Relaxed surfaces of AlSbCdTe (Pmn21)

Miller indices refer to the conventional cell with roughly a = 4.4 Å, b = 8.9 Å, c = 6.2 Å. A slab's termination, or an adsorbate's site, needn't be the most stable one. Unless it was free, the lattice is the bulk crystal's, which may come from another functional.

A (010) slab (4 Al, 4 Cd, 4 Sb and 4 Te atoms), relaxed in r2SCAN+rVV10:
16
Lattice="4.3819 0 0 0 6.2757 0 0 0 29.8126" pbc="T T F"
Te 0 1.31 6.847
Cd 2.191 2.839 7.66
Al 0 0.165 9.223
Sb 2.191 4.949 9.404
Sb 0 1.783 11.351
Al 2.191 3.286 11.472
Cd 0 0.08 13.52
Te 2.191 4.586 13.77
Te 0 1.448 16.043
Cd 2.191 3.218 16.292
Al 0 0.148 18.341
Sb 2.191 4.921 18.462
Sb 0 1.812 20.409
Al 2.191 3.303 20.589
Cd 0 5.977 22.153
Te 2.191 4.448 22.966

A (010) slab (6 Al, 6 Cd, 6 Sb and 6 Te atoms), relaxed in r2SCAN+rVV10 with the first 8 atoms held:
24
Lattice="4.3819 0 0 0 6.2757 0 0 0 38.674" pbc="T T F"
Te 0 1.408 16.051
Cd 2.191 3.148 16.219
Al 0 0.065 18.305
Sb 2.191 4.877 18.347
Sb 0 1.739 20.327
Al 2.191 3.203 20.369
Cd 0 0.01 22.455
Te 2.191 4.545 22.623
Te 0 1.278 6.819
Cd 2.191 2.808 7.631
Al 0 0.134 9.197
Sb 2.191 4.918 9.376
Sb 0 1.75 11.329
Al 2.191 3.254 11.442
Cd 0 0.061 13.513
Te 2.191 4.56 13.733
Te 0 1.422 24.941
Cd 2.191 3.199 25.161
Al 0 0.116 27.232
Sb 2.191 4.888 27.345
Sb 0 1.78 29.298
Al 2.191 3.272 29.477
Cd 0 5.946 31.043
Te 2.191 4.416 31.855
